Relaxed structures: Fm-3m LaS(100) on P6/mmm TaB2(10-11)

6 cells of LaS(100) on 8 of TaB2(10-11), with [011] along [10-1-2]; the film is strained by +2.5% and −0.9% in the plane and −0.1% along its normal. The learned potential PET-MAD placed the film on the substrate, for up to three pairs of terminations. DFT then relaxed up to 6 Å on each side of the interface, with the rest of the substrate held and the rest of the film rigid, and the same atoms of each slab alone.

The interface (96 B, 24 La, 24 S and 48 Ta atoms), relaxed in r2SCAN+rVV10:
192
Lattice="0 8.5047 0 -12.3279 0 0 0 0 35.84" pbc="T T F"
B -12.326 1.838 6.706
B -9.244 1.838 6.706
B -6.162 1.838 6.706
B -3.08 1.838 6.706
B -10.785 6.091 6.706
B -7.703 6.091 6.706
B -4.621 6.091 6.706
B -1.539 6.091 6.706
B -10.786 2.491 6.981
B -7.704 2.491 6.981
B -4.622 2.491 6.981
B -1.54 2.491 6.981
B -9.245 6.744 6.981
B -6.163 6.744 6.981
B -3.081 6.744 6.981
B 0.001 6.744 6.981
Ta -10.786 0.058 7.112
Ta -7.704 0.058 7.112
Ta -4.622 0.058 7.112
Ta -1.54 0.058 7.112
Ta -12.327 4.311 7.112
Ta -9.245 4.311 7.112
Ta -6.163 4.311 7.112
Ta -3.081 4.311 7.112
B -10.786 3.587 8.747
B -7.704 3.587 8.747
B -4.622 3.587 8.747
B -1.54 3.587 8.747
B -9.245 7.839 8.747
B -6.163 7.839 8.747
B -3.081 7.839 8.747
B 0.001 7.839 8.747
Ta -12.326 1.771 9.103
Ta -9.244 1.771 9.103
Ta -6.162 1.771 9.103
Ta -3.08 1.771 9.103
Ta -10.785 6.023 9.103
Ta -7.703 6.023 9.103
Ta -4.621 6.023 9.103
Ta -1.54 6.023 9.103
B -9.246 4.177 9.426
B -6.164 4.177 9.426
B -3.082 4.177 9.426
B 0 4.177 9.426
B -10.787 8.43 9.426
B -7.705 8.43 9.426
B -4.623 8.43 9.426
B -1.541 8.43 9.426
B -10.787 1.073 10.818
B -7.705 1.073 10.818
B -4.623 1.073 10.818
B -1.541 1.073 10.818
B -9.246 5.325 10.818
B -6.164 5.325 10.818
B -3.082 5.325 10.818
B 0 5.325 10.818
Ta -10.787 3.482 11.16
Ta -7.705 3.482 11.16
Ta -4.623 3.482 11.16
Ta -1.541 3.482 11.16
Ta -9.245 7.734 11.16
Ta -6.163 7.734 11.16
Ta -3.082 7.734 11.16
Ta 0 7.734 11.16
B -9.246 1.632 11.508
B -6.164 1.632 11.508
B -3.082 1.632 11.508
B 0 1.632 11.508
B -10.787 5.884 11.508
B -7.705 5.884 11.508
B -4.623 5.884 11.508
B -1.541 5.884 11.508
B -9.246 2.749 12.894
B -6.164 2.749 12.894
B -3.082 2.749 12.894
B 0 2.749 12.894
B -10.787 7.001 12.894
B -7.705 7.001 12.894
B -4.623 7.001 12.894
B -1.541 7.001 12.894
Ta -10.788 0.909 13.232
Ta -7.702 0.912 13.245
Ta -4.625 0.912 13.245
Ta -1.54 0.909 13.231
Ta -9.248 5.162 13.241
Ta -6.164 5.163 13.224
Ta -3.08 5.163 13.241
Ta 0 5.167 13.25
B -10.787 3.312 13.6
B -7.704 3.313 13.599
B -4.623 3.313 13.599
B -1.541 3.312 13.6
B -9.246 7.564 13.6
B -6.164 7.564 13.598
B -3.082 7.564 13.6
B 0 7.565 13.598
B -9.245 0.215 14.989
B -6.164 0.204 14.997
B -3.083 0.216 14.989
B 0 0.215 14.989
B -10.787 4.46 14.997
B -7.707 4.469 14.988
B -4.62 4.469 14.988
B -1.541 4.46 14.997
Ta -9.243 2.619 15.308
Ta -6.164 2.6 15.321
Ta -3.085 2.62 15.308
Ta 0 2.642 15.314
Ta -10.792 6.856 15.316
Ta -7.708 6.887 15.307
Ta -4.62 6.887 15.307
Ta -1.536 6.856 15.316
B -10.78 0.81 15.647
B -1.547 0.811 15.646
B -6.164 5.069 15.636
B -7.696 0.788 15.692
B -4.632 0.789 15.691
B 0 5.037 15.71
B -9.257 5.051 15.67
B -3.07 5.051 15.67
Ta 0 0.098 17.249
B -7.693 1.926 17.2
B -4.635 1.926 17.2
B -9.249 6.17 17.228
B -3.079 6.17 17.227
B -0.001 6.177 17.202
Ta -9.263 0.098 17.304
Ta -3.066 0.098 17.301
B -10.785 1.903 17.264
B -1.543 1.902 17.265
Ta -7.703 4.349 17.252
Ta -4.625 4.349 17.253
B -6.164 6.147 17.277
Ta -6.163 0.093 17.419
Ta -10.763 4.348 17.395
Ta -1.565 4.348 17.396
B -3.087 2.521 17.649
B 0 2.529 17.626
B -7.703 6.777 17.628
B -4.625 6.776 17.628
B -9.24 2.522 17.65
B -10.786 6.797 17.711
B -1.543 6.798 17.714
B -6.164 2.552 17.766
La -12.322 6.58 20.046
La -8.1 2.288 20.058
La -4.213 2.285 20.059
La -8.31 6.45 20.141
La -3.998 6.453 20.137
La -12.318 2.166 20.203
S -6.157 0.051 20.277
S -10.365 4.344 20.307
S -1.949 4.342 20.305
S -10.172 0.18 20.475
S -2.136 0.182 20.482
S -6.154 4.482 20.561
S -12.319 6.511 23.145
S -12.319 2.26 23.198
S -8.21 2.26 23.155
S -4.1 2.26 23.156
S -8.208 6.512 23.182
S -4.103 6.512 23.181
La -10.256 0.128 23.32
La -6.155 0.132 23.282
La -2.054 0.128 23.322
La -10.274 4.384 23.29
La -6.155 4.381 23.338
La -2.037 4.384 23.289
S -10.266 0.139 26.166
S -6.156 0.139 26.166
S -2.047 0.139 26.166
La -12.319 2.265 26.176
La -8.209 2.265 26.176
La -4.1 2.265 26.176
S -10.266 4.391 26.166
S -6.156 4.391 26.166
S -2.047 4.391 26.166
La -12.319 6.518 26.176
La -8.209 6.518 26.176
La -4.1 6.518 26.176
La -10.265 0.14 28.963
La -6.156 0.14 28.963
La -2.047 0.14 28.963
La -10.265 4.393 28.963
La -6.156 4.393 28.963
La -2.047 4.393 28.963
S -12.318 2.265 29.208
S -8.209 2.265 29.208
S -4.099 2.265 29.208
S -12.318 6.518 29.208
S -8.209 6.518 29.208
S -4.099 6.518 29.208

The strained slab of Fm-3m LaS(100) alone (24 La and 24 S atoms), relaxed in r2SCAN+rVV10:
48
Lattice="0 8.5047 0 -12.3279 0 0 0 0 22.4" pbc="T T F"
S -10.261 0.138 6.708
S -6.15 0.138 6.709
S -2.041 0.136 6.711
S -10.259 4.388 6.71
S -6.151 4.388 6.711
S -2.041 4.388 6.708
La -12.317 2.264 6.953
La -8.207 2.263 6.951
La -4.097 2.264 6.953
La -12.316 6.515 6.952
La -8.207 6.516 6.953
La -4.097 6.516 6.952
La -10.261 0.131 9.745
La -6.152 0.128 9.745
La -2.042 0.129 9.746
S -12.317 2.259 9.747
S -8.207 2.261 9.746
S -4.099 2.26 9.747
La -10.261 4.39 9.746
La -6.151 4.392 9.745
La -2.042 4.391 9.745
S -12.317 6.513 9.747
S -8.209 6.512 9.747
S -4.098 6.512 9.747
S -10.261 0.13 12.65
S -6.151 0.13 12.65
S -2.042 0.13 12.65
La -12.313 2.256 12.66
La -8.204 2.256 12.66
La -4.095 2.256 12.66
S -10.261 4.382 12.65
S -6.151 4.382 12.65
S -2.042 4.382 12.65
La -12.313 6.509 12.66
La -8.204 6.509 12.66
La -4.095 6.509 12.66
La -10.26 0.131 15.447
La -6.151 0.131 15.447
La -2.042 0.131 15.447
La -10.26 4.384 15.447
La -6.151 4.384 15.447
La -2.042 4.384 15.447
S -12.313 2.256 15.692
S -8.204 2.256 15.692
S -4.094 2.256 15.692
S -12.313 6.509 15.692
S -8.204 6.509 15.692
S -4.094 6.509 15.692
